Relaxed structures: CdSe/ZnSe0.3125Te0.6875 on ZnTe(001)

Each layer is strained to the substrate's lattice, and an alloy is one quasirandom cell.

Bulk ZnSe0.3125Te0.6875, strained in its (001) plane (5 Se, 11 Te and 16 Zn atoms), relaxed in r2SCAN+rVV10:
32
Lattice="8.6083 0 0 0 8.6083 0 0 0 11.5663" pbc="T T T"
Zn 4.192 0.004 0.835
Zn 0.006 4.319 0.759
Zn 4.297 4.299 0.785
Zn 0.107 8.593 0.811
Te 6.471 8.597 2.244
Te 2.135 4.317 2.269
Te 6.472 4.319 2.262
Se 2.132 8.587 2.255
Zn 2.052 2.048 3.625
Zn 6.569 2.153 3.732
Zn 2.145 6.547 3.705
Zn 6.461 6.458 3.787
Se 4.272 6.456 5.049
Te 4.275 2.15 5.051
Se 0.039 2.153 5.078
Se 0.03 6.461 5.054
Zn 0.015 8.597 6.349
Zn 0.094 4.326 6.398
Zn 4.294 8.512 6.416
Zn 4.202 4.395 6.457
Se 2.136 4.32 7.848
Te 6.466 4.324 7.858
Te 2.139 8.595 7.887
Te 6.473 8.591 7.866
Zn 2.152 2.261 9.27
Zn 2.147 6.347 9.283
Zn 6.456 2.149 9.357
Zn 6.462 6.461 9.396
Te 0.03 2.153 10.842
Te 4.274 2.152 10.842
Te 0.036 6.458 10.839
Te 4.27 6.456 10.854

A superlattice of the two layers (24 Cd, 33 Se, 15 Te and 24 Zn atoms), relaxed in r2SCAN:
96
Lattice="8.6083 0 0 0 8.6083 0 0 0 35.8243" pbc="T T T"
Cd 0.018 4.321 0.653
Cd 4.284 4.397 0.741
Cd 8.607 8.594 0.709
Cd 4.305 8.518 0.802
Se 6.481 4.326 2.234
Se 2.124 4.327 2.272
Se 2.124 8.589 2.299
Se 6.484 8.588 2.296
Cd 2.148 2.16 3.81
Cd 6.461 2.17 3.798
Cd 6.478 6.44 3.843
Cd 2.13 6.451 3.856
Se 4.308 2.158 5.35
Se 8.605 2.158 5.363
Se 4.308 6.453 5.369
Se 8.605 6.453 5.413
Cd 0 0.015 6.93
Cd 4.306 0.006 6.91
Cd 0.001 4.292 6.938
Cd 4.305 4.3 6.917
Se 2.158 0.005 8.47
Se 6.452 0.005 8.468
Se 2.159 4.302 8.473
Se 6.452 4.302 8.471
Cd 2.154 2.154 10.025
Cd 6.457 2.154 10.02
Cd 2.154 6.457 10.021
Cd 6.457 6.458 10.014
Se 4.309 2.16 11.566
Se 8.606 2.159 11.57
Se 4.309 6.452 11.566
Se 8.606 6.452 11.567
Cd 4.309 0.004 13.102
Cd 8.606 0.001 13.109
Cd 4.319 4.304 13.124
Cd 8.597 4.306 13.129
Se 2.158 0.006 14.64
Se 6.454 0.005 14.654
Se 2.157 4.299 14.656
Se 6.454 4.299 14.702
Cd 2.154 2.147 16.201
Cd 6.457 2.127 16.24
Cd 2.174 6.462 16.181
Cd 6.438 6.48 16.221
Se 0.021 6.485 17.722
Se 0.02 2.125 17.776
Se 4.285 2.123 17.785
Se 4.286 6.48 17.785
Zn 0.015 4.332 18.974
Zn 4.293 4.297 19.026
Zn 4.217 0.001 19.122
Zn 0.087 8.58 19.078
Te 2.131 4.313 20.499
Te 6.48 4.321 20.492
Se 2.131 8.581 20.501
Te 6.478 8.591 20.528
Zn 2.047 2.049 21.875
Zn 2.146 6.534 21.949
Zn 6.57 2.163 21.985
Zn 6.462 6.445 22.048
Se 0.04 2.152 23.338
Te 4.272 2.154 23.308
Se 0.035 6.453 23.318
Se 4.269 6.451 23.312
Zn 0.017 8.591 24.619
Zn 0.094 4.323 24.674
Zn 4.205 4.393 24.73
Zn 4.29 8.514 24.681
Se 2.137 4.321 26.122
Te 6.467 4.32 26.136
Te 6.47 8.592 26.139
Te 2.138 8.594 26.157
Zn 2.15 2.263 27.545
Zn 6.456 2.148 27.648
Zn 2.146 6.347 27.562
Zn 6.46 6.461 27.674
Te 0.034 2.157 29.13
Te 4.267 2.156 29.128
Te 4.266 6.449 29.14
Te 0.037 6.453 29.126
Zn 0.007 4.319 30.63
Zn 4.181 0.004 30.684
Zn 4.29 4.296 30.657
Zn 0.11 8.593 30.664
Te 6.469 4.32 32.14
Se 2.131 8.592 32.126
Te 6.466 8.596 32.081
Te 2.133 4.316 32.158
Zn 2.048 2.044 33.524
Zn 6.563 2.134 33.593
Zn 2.15 6.557 33.597
Zn 6.454 6.479 33.657
Se 0.019 2.124 34.944
Te 4.288 2.124 34.948
Se 0.014 6.487 34.921
Se 4.286 6.487 34.924
